Relaxed structures: P-62m Pd2Si(11-21) on Cmc21 Mg2PN3(100)

1 cell of Pd2Si(11-21) on 2 of Mg2PN3(100), with [2-1-1-3] along [01-1]; the film is strained by +0.7% and −1.5% in the plane and +0.4% along its normal. The learned potential PET-MAD placed the film on the substrate, for up to three pairs of terminations. DFT then relaxed up to 6 Å on each side of the interface, with the rest of the substrate held and the rest of the film rigid, and the same atoms of each slab alone.

The interface (32 Mg, 48 N, 16 P, 30 Pd and 15 Si atoms), relaxed in r2SCAN+rVV10:
141
Lattice="4.6866 5.6369 0 -4.6866 5.6369 0 0 0 43.2" pbc="T T F"
Mg 0.037 3.744 6.576
Mg -2.306 7.534 6.575
Mg 2.381 7.534 6.575
Mg 0.037 9.381 6.576
N -0.215 1.73 6.679
N -2.558 3.909 6.68
N 2.129 3.909 6.68
N -0.215 7.367 6.679
P 0.104 0.933 8.046
P -2.24 4.706 8.047
P 2.447 4.706 8.047
P 0.104 6.57 8.046
N -0.573 5.025 8.07
N 4.113 5.025 8.07
N -2.916 6.251 8.07
N 1.771 6.251 8.07
N -0.231 1.713 9.435
N -2.575 3.925 9.435
N 2.111 3.925 9.435
N -0.231 7.35 9.435
Mg -0.009 3.761 9.662
Mg -2.352 7.513 9.664
Mg 2.335 7.513 9.664
Mg -0.009 9.398 9.662
Mg -0.007 0.936 11.337
Mg -2.35 4.701 11.337
Mg 2.336 4.701 11.337
Mg -0.007 6.573 11.337
N -0.237 4.527 11.559
N -2.58 6.747 11.559
N 2.107 6.747 11.559
N -0.237 10.164 11.559
N -0.58 2.199 12.922
N 1.763 3.438 12.922
P 0.101 3.732 12.922
P -2.243 7.542 12.922
P 2.444 7.542 12.922
N -0.58 7.836 12.922
N 1.763 9.075 12.922
P 0.101 9.368 12.922
N -0.237 4.527 14.285
N -2.58 6.747 14.285
N 2.107 6.747 14.285
N -0.237 10.164 14.285
Mg -0.007 0.936 14.508
Mg -2.35 4.701 14.508
Mg 2.336 4.701 14.508
Mg -0.007 6.573 14.508
Mg -0.007 3.755 16.187
Mg -2.35 7.519 16.187
Mg 2.336 7.519 16.187
Mg -0.007 9.392 16.187
N -0.237 1.709 16.409
N -2.58 3.928 16.409
N 2.107 3.928 16.409
N -0.237 7.346 16.409
P 0.101 0.913 17.772
P -2.243 4.724 17.772
P 2.444 4.724 17.772
N -0.58 5.017 17.772
N 4.107 5.017 17.772
N -2.923 6.257 17.772
N 1.763 6.257 17.772
P 0.101 6.55 17.772
N -0.237 1.709 19.135
N -2.58 3.928 19.135
N 2.107 3.928 19.135
N -0.237 7.346 19.135
Mg -2.351 7.528 19.334
Mg -0.013 3.754 19.371
Mg 2.337 7.514 19.36
Mg -0.01 9.392 19.356
Mg -0.021 0.929 21.044
Mg -2.351 4.728 21.042
Mg 0.009 6.573 21.044
Mg 2.326 4.669 21.062
N 2.13 6.713 21.248
N -2.582 6.789 21.206
N -0.233 4.517 21.318
N -0.249 10.16 21.253
P 0.101 3.666 22.646
P -2.228 7.508 22.615
P 2.422 7.505 22.633
N -0.572 7.838 22.618
N 1.768 9.046 22.556
P 0.116 9.352 22.601
N -0.581 2.15 22.664
N 1.76 3.425 22.701
N -2.499 6.611 23.895
N -0.323 4.452 24.036
N 2.004 6.74 23.984
N -0.156 10.223 23.956
Mg -2.551 4.612 24.188
Mg 2.463 4.741 24.241
Mg 0.136 0.989 24.283
Mg -0.104 6.573 24.251
Si -0.323 3.894 25.74
Pd 2.337 8.156 26.181
Pd 0.037 9.755 26.301
Pd 1.937 3.692 26.61
Pd -2.118 5.459 26.659
Si -1.092 7.66 26.708
Pd 0.167 1.653 26.82
Si 3.073 5.773 27.084
Pd 0.552 5.973 27.121
Si -2.756 3.857 28.229
Si 1.63 2.055 28.637
Pd -0.25 3.651 28.798
Pd -0.059 8.232 28.785
Pd -4.435 5.558 28.996
Pd 2.577 7.235 28.967
Pd 2.45 4.336 29.176
Pd -1.721 5.936 29.494
Si 0.669 5.898 29.61
Si -0.641 2.113 30.828
Pd -2.746 3.684 30.849
Si -0.645 9.634 30.92
Pd 1.946 2.416 31.087
Pd -0.033 4.378 31.436
Pd -0.029 7.367 31.435
Pd 2.365 5.867 31.488
Pd -4.277 5.868 31.953
Si -1.852 5.873 31.992
Si 1.593 3.99 33.15
Si 1.595 7.756 33.15
Pd -0.514 2.474 33.432
Pd -0.511 9.266 33.439
Pd -2.506 4.372 33.77
Pd -2.509 7.373 33.768
Pd -0.116 5.876 33.856
Pd 2.637 5.872 34.217
Si -4.345 5.874 34.426
Pd 1.469 3.701 35.627
Pd 1.466 8.044 35.63
Si -1.121 3.968 35.724
Si -1.119 7.778 35.717
Pd -2.682 5.874 36.135
Pd -0.506 1.701 36.191
Pd -0.504 10.046 36.192
Pd 0.014 5.871 36.647
Si 2.337 5.872 36.623

The strained slab of P-62m Pd2Si(11-21) alone (30 Pd and 15 Si atoms), relaxed in r2SCAN+rVV10:
45
Lattice="4.6866 5.6369 0 -4.6866 5.6369 0 0 0 24" pbc="T T F"
Pd 2.063 3.611 6.876
Si -0.659 3.955 6.873
Si -0.65 7.856 6.868
Pd 2.057 8.194 6.877
Pd -2.188 5.91 7.149
Pd 0.06 1.723 7.228
Pd 0.062 10.091 7.231
Si 2.913 5.905 7.352
Pd 0.537 5.903 7.633
Si -2.767 4.066 8.81
Si -2.765 7.746 8.809
Pd -0.057 3.629 9.273
Pd -0.059 8.18 9.272
Pd 2.598 4.455 9.47
Pd 2.596 7.358 9.472
Pd -4.364 5.91 9.643
Pd -1.623 5.905 9.959
Si 0.765 5.905 10.095
Si -0.617 2.144 11.325
Si -0.616 9.666 11.323
Pd 1.949 2.445 11.392
Pd -2.735 3.73 11.394
Pd -0.008 4.413 11.895
Pd 2.39 5.902 11.948
Pd -0.004 7.402 11.895
Pd -4.252 5.903 12.413
Si -1.827 5.908 12.452
Si 1.618 4.025 13.61
Si 1.62 7.791 13.61
Pd -0.489 2.509 13.891
Pd -0.486 9.301 13.899
Pd -2.481 4.407 14.23
Pd -2.484 7.408 14.228
Pd -0.091 5.911 14.316
Pd 2.661 5.907 14.677
Si -4.321 5.909 14.885
Pd 1.494 3.736 16.087
Pd 1.491 8.079 16.089
Si -1.096 4.003 16.184
Si -1.094 7.813 16.177
Pd -2.657 5.909 16.595
Pd -0.482 1.736 16.65
Pd -0.479 10.081 16.652
Pd 0.039 5.907 17.107
Si 2.362 5.907 17.083
